Relaxed surfaces of Nb5Ta2 (I4/mmm)

Miller indices refer to the conventional cell with roughly a = 3.3 Å, c = 23.1 Å. A slab's termination, or an adsorbate's site, needn't be the most stable one. Unless it was free, the lattice is the bulk crystal's, which may come from another functional.

A (107) slab (25 Nb and 10 Ta atoms), relaxed in r2SCAN+rVV10:
35
Lattice="3.2899 0 0 -1.645 16.309 0 0 0 24.2332" pbc="T T F"
Nb 0 4.671 7.523
Nb 0 13.991 7.516
Ta 0 -0.001 7.598
Nb 1.645 2.373 7.554
Ta 1.645 6.981 7.588
Nb 0 9.339 7.555
Nb 1.645 11.695 7.553
Nb 1.645 0.027 9.805
Nb 0 2.348 9.782
Ta 1.645 4.675 9.793
Nb 0 7.01 9.802
Nb 1.645 9.345 9.779
Nb 0 11.671 9.779
Ta 1.645 13.998 9.784
Nb 0 0.023 12.106
Ta 1.645 2.357 12.124
Nb 0 4.692 12.128
Nb 1.645 7.018 12.117
Nb 0 9.344 12.105
Ta 1.645 11.678 12.109
Nb 0 14.012 12.127
Ta 1.645 0.037 14.449
Nb 0 7.025 14.431
Ta 1.645 9.36 14.441
Nb 1.645 14.009 14.428
Nb 0 2.364 14.455
Nb 1.645 4.691 14.454
Nb 0 11.687 14.451
Ta 1.645 7.054 16.645
Ta 0 14.037 16.635
Nb 0 0.044 16.717
Nb 1.645 2.341 16.68
Nb 0 4.697 16.679
Nb 0 9.364 16.71
Nb 1.645 11.663 16.679

A (110) slab (25 Nb and 10 Ta atoms), relaxed in r2SCAN+rVV10:
35
Lattice="4.6527 0 0 -2.3263 11.5496 0 0 0 24.2053" pbc="T T F"
Nb 0 0 7.509
Nb 2.327 1.639 7.527
Nb 2.325 4.965 7.509
Nb 0.001 6.584 7.509
Nb -0.001 9.91 7.527
Ta -0.001 3.304 7.61
Ta 2.327 8.245 7.61
Nb 2.326 0 9.767
Nb 0 1.634 9.781
Ta 2.326 3.302 9.767
Nb 0 4.967 9.785
Nb 2.326 6.583 9.785
Ta 0 8.247 9.767
Nb 2.326 9.915 9.781
Nb 0 0 12.103
Nb 2.326 1.638 12.103
Ta 0 3.295 12.103
Nb 2.326 4.949 12.103
Nb 0 6.6 12.103
Ta 2.327 8.255 12.103
Nb 0 9.911 12.103
Nb 2.326 0 14.438
Nb 0 1.634 14.425
Ta 2.326 3.302 14.438
Nb 0 4.967 14.421
Nb 2.326 6.583 14.421
Ta 0 8.247 14.438
Nb 2.326 9.915 14.425
Ta -0.001 3.304 16.596
Ta 2.327 8.245 16.596
Nb 0 0 16.696
Nb 2.327 1.639 16.678
Nb 2.325 4.965 16.696
Nb 0.001 6.584 16.696
Nb -0.001 9.91 16.678

A (217) slab (40 Nb and 16 Ta atoms), relaxed in r2SCAN+rVV10:
56
Lattice="7.3565 0 0 0.7357 12.6456 0 0 0 24.3145" pbc="T T F"
Nb 3.49 2.923 7.628
Nb 0.631 6.461 7.594
Nb 2.745 8.238 7.603
Nb 7.224 11.867 7.56
Nb 1.314 0.97 7.657
Ta 5.686 4.726 7.699
Ta 4.957 10.172 7.717
Nb 0.696 3.592 8.738
Nb 3.684 0.013 8.792
Nb 5.845 1.777 8.755
Ta 2.94 5.414 8.828
Nb 5.137 7.236 8.76
Nb 7.327 8.992 8.756
Ta 2.188 10.804 8.794
Nb 0.677 0.553 10.131
Nb 2.881 2.363 10.114
Ta 7.305 5.979 10.134
Nb 2.15 7.78 10.129
Ta 6.576 11.385 10.123
Nb 5.1 4.159 10.171
Nb 4.359 9.582 10.164
Nb 5.116 1.168 11.5
Nb 7.328 2.973 11.507
Nb 2.162 4.769 11.533
Ta 4.379 6.585 11.539
Nb 6.587 8.401 11.505
Nb 1.438 10.186 11.516
Ta 3.65 12.009 11.536
Ta 0.035 0.005 12.776
Nb 2.252 1.822 12.782
Nb 4.443 3.617 12.807
Nb 6.654 5.423 12.815
Ta 1.499 7.228 12.779
Nb 3.712 9.05 12.798
Nb 5.919 10.835 12.809
Nb 6.67 2.432 14.143
Ta 4.466 0.611 14.18
Nb 1.533 4.228 14.201
Nb 3.737 6.037 14.183
Ta 5.93 7.851 14.191
Nb 0.791 9.655 14.151
Nb 2.999 11.457 14.186
Ta 1.474 1.177 15.487
Nb 0.73 6.578 15.523
Ta 2.962 8.432 15.521
Nb 3.718 2.999 15.577
Nb 5.925 4.814 15.559
Nb 5.179 10.244 15.559
Nb 7.369 12 15.555
Ta 6.084 1.864 16.615
Ta 7.549 9.064 16.597
Nb 3.783 0.129 16.721
Nb 0.924 3.668 16.686
Nb 3.1 5.621 16.658
Nb 2.404 10.998 16.712
Nb 5.282 7.369 16.754

A (219) slab (45 Nb and 18 Ta atoms), relaxed in r2SCAN+rVV10:
63
Lattice="7.3565 0 0 -2.207 13.3127 0 0 0 26.2154" pbc="T T F"
Nb 4.942 7.588 7.733
Ta 2.773 5.827 7.899
Nb 0.57 4.006 8.085
Nb 5.717 2.014 8.231
Nb 3.67 0.305 8.301
Nb 4.271 9.978 8.58
Ta -0.746 11.791 8.638
Nb 2.117 8.271 8.706
Ta -0.103 6.476 9.015
Nb 5.054 4.726 9.111
Nb 2.899 2.902 9.291
Nb 0.771 1.108 9.423
Ta 3.745 12.618 9.634
Nb 1.507 10.834 9.787
Nb -0.787 9.02 9.897
Ta 4.32 7.239 10.275
Nb 2.128 5.434 10.428
Nb -0.062 3.608 10.559
Nb 5.122 1.81 10.752
Ta 2.954 0.03 10.897
Nb -1.47 11.538 11.121
Nb 3.629 9.766 11.267
Ta 1.387 8.008 11.482
Nb -0.811 6.193 11.701
Nb 4.376 4.358 11.854
Nb 2.201 2.553 12.014
Ta 0.02 0.756 12.212
Nb 2.927 12.265 12.399
Nb 0.691 10.51 12.572
Ta 5.847 8.725 12.783
Nb 3.626 6.931 12.959
Nb 1.471 5.122 13.108
Nb 6.673 3.313 13.256
Ta 4.452 1.519 13.433
Nb 0.045 13.047 13.644
Nb 5.165 11.292 13.816
Ta 2.923 9.488 14.004
Nb 0.742 7.691 14.201
Nb 5.923 5.886 14.362
Nb 3.754 4.051 14.515
Ta 1.555 2.236 14.734
Nb 6.67 0.478 14.948
Nb 2.206 12.019 15.094
Ta -0.011 10.214 15.319
Nb 5.177 8.435 15.463
Nb 3.005 6.637 15.656
Nb 0.814 4.81 15.787
Ta 5.979 3.005 15.94
Nb 3.729 1.224 16.318
Nb -0.771 12.723 16.428
Ta 4.347 10.939 16.582
Nb 2.172 9.136 16.793
Nb 0.044 7.342 16.924
Nb 5.245 5.518 17.104
Ta 3.046 3.768 17.2
Nb 0.826 1.973 17.509
Nb 6.028 0.267 17.636
Ta 1.482 11.766 17.578
Nb -0.727 9.939 17.914
Nb 4.583 8.23 17.985
Nb 2.373 6.239 18.13
Ta 0.17 4.417 18.316
Nb 5.357 2.656 18.482

A (109) slab (60 Nb and 24 Ta atoms), relaxed in r2SCAN+rVV10:
84
Lattice="3.2899 0 0 0 37.5538 0 0 0 27.0417" pbc="T T F"
Nb 0 0.264 7.704
Nb 1.645 2.434 7.868
Nb 0 21.221 7.996
Ta 1.645 23.419 8.227
Ta 0 4.701 8.261
Nb 1.645 6.992 8.477
Nb 0 25.735 8.467
Nb 0 9.225 8.708
Nb 1.645 27.959 8.68
Ta 1.645 11.489 9.03
Ta 0 30.237 8.989
Nb 1.645 32.573 9.135
Nb 0 13.823 9.242
Nb 1.645 16.13 9.44
Nb 0 34.848 9.372
Nb 0 18.386 9.665
Nb 1.645 37.285 9.709
Ta 0 2.076 10.13
Ta 1.645 20.795 10.075
Nb 0 23.125 10.442
Nb 1.645 4.401 10.475
Nb 0 6.678 10.735
Nb 1.645 25.424 10.713
Ta 1.645 8.961 10.99
Ta 0 27.709 10.963
Nb 0 11.265 11.247
Nb 1.645 30.023 11.198
Nb 0 32.357 11.392
Nb 1.645 13.584 11.463
Nb 1.645 34.635 11.638
Nb 0 15.911 11.695
Ta 1.645 18.2 11.971
Ta 0 36.953 12.006
Nb 1.645 1.758 12.426
Nb 0 20.505 12.385
Nb 0 4.094 12.744
Nb 1.645 22.826 12.74
Ta 0 25.124 13.023
Ta 1.645 6.401 13.072
Nb 0 8.693 13.318
Nb 1.645 27.442 13.281
Nb 1.645 10.99 13.55
Nb 0 29.777 13.492
Nb 1.645 32.074 13.723
Nb 0 13.324 13.76
Ta 1.645 15.643 14.019
Ta 0 34.366 13.97
Nb 0 17.941 14.301
Nb 1.645 36.673 14.298
Nb 0 1.455 14.615
Nb 1.645 20.262 14.657
Ta 1.645 3.814 15.036
Ta 0 22.567 15.071
Nb 1.645 24.856 15.347
Nb 0 6.132 15.403
Nb 0 27.183 15.579
Nb 1.645 8.41 15.65
Nb 0 10.744 15.844
Nb 1.645 29.502 15.795
Ta 1.645 13.058 16.079
Ta 0 31.806 16.051
Nb 0 15.343 16.329
Nb 1.645 34.088 16.307
Nb 1.645 17.642 16.6
Nb 0 36.366 16.567
Ta 1.645 1.138 16.911
Ta 0 19.972 16.967
Nb 0 3.482 17.333
Nb 1.645 22.381 17.377
Nb 0 24.637 17.602
Nb 1.645 5.919 17.67
Nb 1.645 26.944 17.799
Nb 0 8.194 17.907
Ta 0 29.278 18.012
Ta 1.645 10.53 18.052
Nb 1.645 31.542 18.333
Nb 0 12.808 18.361
Nb 1.645 15.032 18.575
Nb 0 33.775 18.564
Ta 0 17.347 18.815
Ta 1.645 36.066 18.781
Nb 1.645 19.546 19.045
Nb 0 0.78 19.174
Nb 1.645 2.949 19.338

A (325) slab (60 Nb and 24 Ta atoms), relaxed in r2SCAN+rVV10:
84
Lattice="11.7815 0 0 0.4593 11.8531 0 0 0 25.5104" pbc="T T F"
Nb 4.927 11.328 7.767
Ta 2.814 1.776 7.907
Nb 1.227 4.072 7.909
Nb 11.494 6.443 8.034
Nb 9.808 8.733 8.124
Nb 5.968 1.548 8.272
Ta 8.076 11.061 8.333
Nb 4.391 3.966 8.418
Ta 2.774 6.26 8.595
Nb 1.168 8.587 8.617
Nb 11.257 10.894 8.719
Nb 9.227 1.394 8.836
Ta 7.557 3.705 9.076
Nb 5.992 6.068 9.05
Nb 4.402 8.42 9.216
Ta 2.769 10.828 9.393
Nb 0.637 1.326 9.492
Nb 10.856 3.672 9.589
Nb 9.25 6.014 9.678
Ta 7.66 8.327 9.847
Nb 5.986 10.698 10.041
Nb 3.927 1.22 10.221
Ta 2.297 3.588 10.345
Nb 0.689 5.914 10.456
Nb 10.87 8.231 10.54
Nb 9.278 10.567 10.662
Ta 7.194 1.076 10.76
Nb 5.543 3.442 10.923
Nb 3.96 5.801 11.062
Ta 2.331 8.125 11.183
Nb 0.71 10.473 11.285
Nb 10.415 0.958 11.378
Nb 8.821 3.297 11.495
Ta 7.195 5.629 11.59
Nb 5.569 7.948 11.741
Nb 3.935 10.29 11.937
Ta 1.843 0.814 12.103
Nb 0.219 3.163 12.215
Nb 10.4 5.505 12.328
Nb 8.808 7.841 12.435
Ta 7.186 10.204 12.553
Nb 5.084 0.712 12.701
Nb 3.482 3.065 12.81
Ta 1.84 5.427 12.957
Nb 11.999 7.789 13.075
Nb 10.407 10.125 13.183
Nb 8.347 0.615 13.295
Ta 6.723 2.963 13.408
Nb 5.09 5.34 13.573
Nb 3.456 7.682 13.769
Ta 1.83 10.001 13.92
Nb 11.527 0.48 14.015
Nb 9.932 2.819 14.132
Nb 8.315 5.158 14.225
Ta 6.694 7.505 14.328
Nb 5.066 9.83 14.448
Nb 3.023 0.335 14.587
Ta 1.372 2.701 14.75
Nb 11.529 5.064 14.849
Nb 9.937 7.399 14.97
Nb 8.337 9.717 15.054
Ta 6.269 0.189 15.166
Nb 4.639 2.558 15.29
Nb 3.039 4.932 15.469
Ta 1.365 7.304 15.663
Nb 11.557 9.617 15.832
Nb 9.492 0.105 15.922
Nb 7.929 2.451 16.019
Ta 6.257 4.802 16.117
Nb 4.623 7.21 16.295
Ta 1.009 0.072 16.434
Nb 3.033 9.563 16.46
Nb 11.121 2.383 16.674
Nb 9.55 4.737 16.792
Nb 7.858 7.043 16.893
Ta 6.251 9.371 16.916
Nb 4.635 11.664 17.092
Nb 2.598 2.229 17.238
Ta 0.95 4.57 17.177
Nb 10.998 6.897 17.387
Nb 9.313 9.188 17.477
Ta 5.752 2.001 17.603
Nb 7.798 11.559 17.601
Nb 4.098 4.302 17.743

A (1 0 11) slab (60 Nb and 24 Ta atoms), relaxed in r2SCAN+rVV10:
84
Lattice="3.2899 0 0 0 42.9329 0 0 0 25.5205" pbc="T T F"
Nb 0 0.144 7.728
Nb 0 11.959 7.927
Nb 1.645 2.274 8.04
Nb 1.645 33.393 7.998
Nb 0 23.782 8.209
Ta 1.645 14.125 8.342
Ta 0 35.568 8.409
Ta 0 4.505 8.616
Ta 1.645 25.967 8.62
Nb 0 16.406 8.82
Nb 1.645 37.846 8.807
Nb 1.645 6.776 8.96
Nb 0 28.247 9.014
Nb 1.645 18.641 9.207
Nb 0 40.041 9.221
Nb 0 8.974 9.365
Nb 1.645 30.436 9.423
Nb 0 20.847 9.627
Nb 1.645 42.379 9.702
Ta 1.645 11.328 9.94
Ta 0 32.783 10.019
Ta 1.645 23.218 10.248
Ta 0 1.743 10.277
Nb 0 13.637 10.518
Nb 1.645 35.098 10.584
Nb 1.645 4.058 10.796
Nb 0 25.515 10.808
Nb 1.645 15.95 11.018
Nb 0 37.409 11.065
Nb 0 6.337 11.214
Nb 1.645 27.787 11.275
Nb 0 18.207 11.47
Nb 1.645 39.616 11.519
Ta 1.645 8.565 11.67
Ta 0 30.011 11.721
Ta 1.645 20.436 11.921
Ta 0 41.869 11.989
Nb 0 10.824 12.199
Nb 1.645 32.27 12.27
Nb 1.645 1.249 12.539
Nb 0 22.708 12.477
Nb 1.645 13.147 12.732
Nb 0 34.613 12.789
Nb 0 3.578 12.982
Nb 1.645 25.053 13.044
Nb 0 15.49 13.251
Nb 1.645 36.937 13.321
Ta 1.645 5.891 13.532
Ta 0 27.325 13.599
Ta 1.645 17.75 13.799
Ta 0 39.195 13.85
Nb 0 8.144 14.001
Nb 1.645 29.553 14.051
Nb 0 19.973 14.245
Nb 1.645 41.423 14.307
Nb 1.645 10.351 14.456
Nb 0 31.81 14.503
Nb 0 0.769 14.725
Nb 1.645 22.246 14.713
Nb 0 12.662 14.937
Nb 1.645 34.124 15.003
Ta 1.645 3.084 15.243
Ta 0 24.542 15.272
Ta 1.645 14.977 15.502
Ta 0 36.432 15.581
Nb 0 5.382 15.818
Nb 1.645 26.914 15.893
Nb 0 17.325 16.098
Nb 1.645 38.786 16.156
Nb 1.645 7.719 16.299
Nb 0 29.119 16.314
Nb 1.645 19.513 16.507
Nb 0 40.984 16.56
Nb 0 9.914 16.713
Nb 1.645 31.354 16.7
Ta 1.645 0.322 16.904
Ta 0 21.793 16.901
Ta 1.645 12.193 17.112
Ta 0 33.636 17.179
Nb 1.645 23.978 17.312
Nb 0 2.554 17.481
Nb 0 14.368 17.522
Nb 1.645 35.801 17.594
Nb 1.645 4.684 17.792

A (310) slab (50 Nb and 20 Ta atoms), relaxed in r2SCAN+rVV10:
70
Lattice="10.4037 0 0 5.2018 11.5496 0 0 0 24.2633" pbc="T T F"
Nb 10.338 0 7.641
Nb 5.112 1.645 7.641
Nb 5.114 4.964 7.633
Nb 10.315 6.586 7.633
Nb 10.314 9.905 7.641
Ta 10.297 3.306 7.714
Ta 5.095 8.244 7.714
Nb 7.154 0 8.431
Nb 1.981 1.647 8.437
Nb 12.375 4.959 8.428
Nb 7.174 6.591 8.428
Nb 7.183 9.902 8.437
Ta 7.165 3.304 8.518
Ta 12.367 8.245 8.518
Nb 4.138 0 9.508
Nb 9.338 1.631 9.52
Ta 4.142 3.302 9.53
Nb 9.336 4.969 9.523
Nb 4.134 6.58 9.523
Ta 9.344 8.248 9.53
Nb 14.539 9.918 9.52
Nb 1.017 0 10.543
Ta 11.426 3.298 10.542
Ta 6.224 8.251 10.542
Nb 6.213 1.639 10.55
Nb 6.211 4.963 10.551
Nb 11.413 6.586 10.551
Nb 11.415 9.91 10.55
Nb 8.304 0 11.611
Nb 3.092 1.641 11.606
Ta 8.303 3.298 11.611
Nb 3.095 4.96 11.606
Nb 8.297 6.59 11.606
Ta 13.505 8.252 11.611
Nb 8.293 9.909 11.606
Nb 5.221 0 12.653
Nb 10.433 1.641 12.657
Ta 5.222 3.298 12.652
Nb 10.43 4.96 12.657
Nb 5.228 6.59 12.657
Ta 10.424 8.252 12.652
Nb 5.231 9.909 12.657
Nb 2.105 0 13.721
Nb 7.312 1.639 13.713
Ta 2.099 3.298 13.721
Nb 7.314 4.963 13.712
Nb 12.515 6.586 13.712
Ta 7.301 8.251 13.721
Nb 12.513 9.91 13.713
Nb 4.187 1.631 14.743
Ta 9.383 3.302 14.733
Nb 4.189 4.969 14.741
Nb 9.391 6.58 14.741
Ta 4.181 8.248 14.733
Nb 9.389 9.918 14.743
Nb 9.387 0 14.756
Ta 6.36 3.304 15.745
Ta 11.562 8.245 15.745
Nb 6.371 0 15.833
Nb 1.14 1.647 15.826
Nb 11.553 4.959 15.836
Nb 6.351 6.591 15.836
Nb 6.342 9.902 15.826
Ta 3.228 3.306 16.549
Ta 8.43 8.244 16.549
Nb 3.187 0 16.622
Nb 8.413 1.645 16.622
Nb 8.411 4.964 16.631
Nb 3.209 6.586 16.631
Nb 13.615 9.905 16.622

A (103) slab (40 Nb and 16 Ta atoms), relaxed in r2SCAN+rVV10:
56
Lattice="3.2899 0 0 0 25.1194 0 0 0 27.0014" pbc="T T F"
Nb 0 25.115 7.77
Nb 1.645 5.226 8.08
Nb 0 17.873 8.157
Nb 1.645 22.996 8.383
Nb 0 10.496 8.466
Ta 0 3.077 8.783
Ta 1.645 15.723 8.79
Ta 1.645 8.334 9.141
Ta 0 20.896 9.256
Nb 0 13.578 9.524
Nb 1.645 0.872 9.662
Nb 0 6.08 9.965
Nb 1.645 18.69 10.075
Nb 1.645 11.314 10.373
Nb 0 23.825 10.541
Nb 1.645 3.93 10.888
Nb 0 16.511 10.908
Nb 0 9.143 11.243
Nb 1.645 21.701 11.426
Ta 1.645 14.345 11.709
Ta 0 1.746 11.835
Ta 1.645 6.949 12.152
Ta 0 19.54 12.259
Nb 0 12.168 12.547
Nb 1.645 24.691 12.723
Nb 0 4.763 13.052
Nb 1.645 17.337 13.112
Nb 1.645 9.974 13.436
Nb 0 22.534 13.566
Nb 1.645 2.626 13.949
Nb 0 15.172 13.889
Nb 0 7.817 14.278
Nb 1.645 20.341 14.454
Ta 1.645 12.969 14.742
Ta 0 0.44 14.85
Ta 1.645 5.643 15.166
Ta 0 18.164 15.293
Nb 0 10.807 15.576
Nb 1.645 23.366 15.758
Nb 0 3.459 16.113
Nb 1.645 15.997 16.093
Nb 1.645 8.683 16.46
Nb 0 21.194 16.628
Nb 0 13.818 16.926
Nb 1.645 1.309 17.036
Nb 0 6.517 17.339
Nb 1.645 18.931 17.477
Ta 1.645 11.612 17.745
Ta 0 24.174 17.86
Ta 1.645 4.312 18.218
Ta 0 16.786 18.211
Nb 1.645 22.013 18.536
Nb 0 9.512 18.618
Nb 1.645 14.636 18.844
Nb 0 2.163 18.921
Nb 1.645 7.393 19.232

A (109) slab (30 Nb and 12 Ta atoms), relaxed in r2SCAN+rVV10:
42
Lattice="3.2899 0 0 -1.645 18.7769 0 0 0 26.7681" pbc="T T F"
Nb 0 4.228 7.711
Ta 1.645 6.42 7.963
Nb 0 8.727 8.216
Nb 1.645 10.977 8.463
Nb 0 13.232 8.672
Ta 1.645 15.502 8.992
Nb 0 17.858 9.137
Nb 0 1.349 9.36
Ta 1.645 3.767 9.779
Nb 0 6.112 10.177
Nb 1.645 8.439 10.472
Nb 0 10.697 10.723
Ta 1.645 12.985 10.954
Nb 0 15.307 11.195
Nb 1.645 17.635 11.378
Ta 1.645 1.144 11.652
Nb 0 3.468 12.074
Nb 1.645 5.827 12.461
Nb 0 8.136 12.78
Ta 1.645 10.429 13.049
Nb 0 12.745 13.292
Nb 1.645 15.052 13.476
Ta 0 17.368 13.719
Nb 0 0.884 13.988
Nb 1.645 3.193 14.307
Nb 0 5.552 14.694
Ta 1.645 7.876 15.116
Nb 0 10.162 15.39
Nb 1.645 12.49 15.573
Ta 0 14.812 15.814
Nb 1.645 17.1 16.045
Nb 1.645 0.581 16.296
Nb 0 2.909 16.591
Ta 1.645 5.253 16.989
Nb 0 7.671 17.408
Nb 1.645 9.939 17.631
Ta 0 12.295 17.776
Nb 1.645 14.565 18.096
Nb 0 16.82 18.305
Nb 0 0.293 18.553
Ta 1.645 2.6 18.805
Nb 0 4.793 19.057

A (215) slab (40 Nb and 16 Ta atoms), relaxed in r2SCAN+rVV10:
56
Lattice="7.3565 0 0 -3.6783 12.1212 0 0 0 25.9092" pbc="T T F"
Nb 0.012 8.387 7.76
Ta 2.2 10.241 7.956
Nb -3.001 12.026 7.994
Nb 2.815 1.596 8.238
Nb 4.904 3.47 8.368
Ta -0.282 5.368 8.635
Nb 2.069 7.133 8.589
Nb 4.385 8.909 8.86
Ta -0.707 10.726 9.101
Nb 5.197 0.449 9.296
Nb -0.052 2.236 9.429
Nb 2.09 3.987 9.576
Ta 4.275 5.781 9.794
Nb -0.792 7.617 10.086
Nb 1.468 9.388 10.31
Ta 3.695 11.195 10.492
Nb 2.191 0.857 10.682
Nb 4.345 2.652 10.825
Nb -0.829 4.411 11.028
Ta 1.404 6.181 11.169
Nb 3.616 8.004 11.404
Nb -1.501 9.834 11.683
Ta 0.74 11.649 11.943
Nb 6.613 1.321 12.106
Nb 1.434 3.097 12.278
Nb 3.616 4.874 12.45
Ta -1.527 6.691 12.652
Nb 0.723 8.516 12.849
Nb 2.956 10.302 13.061
Ta 1.527 0.006 13.257
Nb 3.741 1.823 13.459
Nb 5.923 3.6 13.631
Nb 0.743 5.376 13.803
Ta 2.939 7.169 13.967
Nb -2.177 8.985 14.226
Nb 0.062 10.814 14.505
Ta 5.952 0.516 14.74
Nb 0.829 2.286 14.881
Nb 3.012 4.045 15.084
Nb 5.165 5.84 15.227
Ta -0.017 7.623 15.417
Nb 2.21 9.431 15.599
Nb -2.886 11.202 15.823
Ta 3.081 0.916 16.115
Nb 5.267 2.71 16.333
Nb 0.052 4.461 16.48
Nb 2.159 6.249 16.613
Ta 4.386 8.093 16.808
Nb -0.707 9.909 17.05
Ta 0.282 1.329 17.274
Nb 1.61 11.685 17.32
Nb 2.452 3.227 17.541
Nb 4.541 5.101 17.671
Nb -0.678 6.793 17.915
Ta 1.478 8.578 17.954
Nb 3.666 10.431 18.149
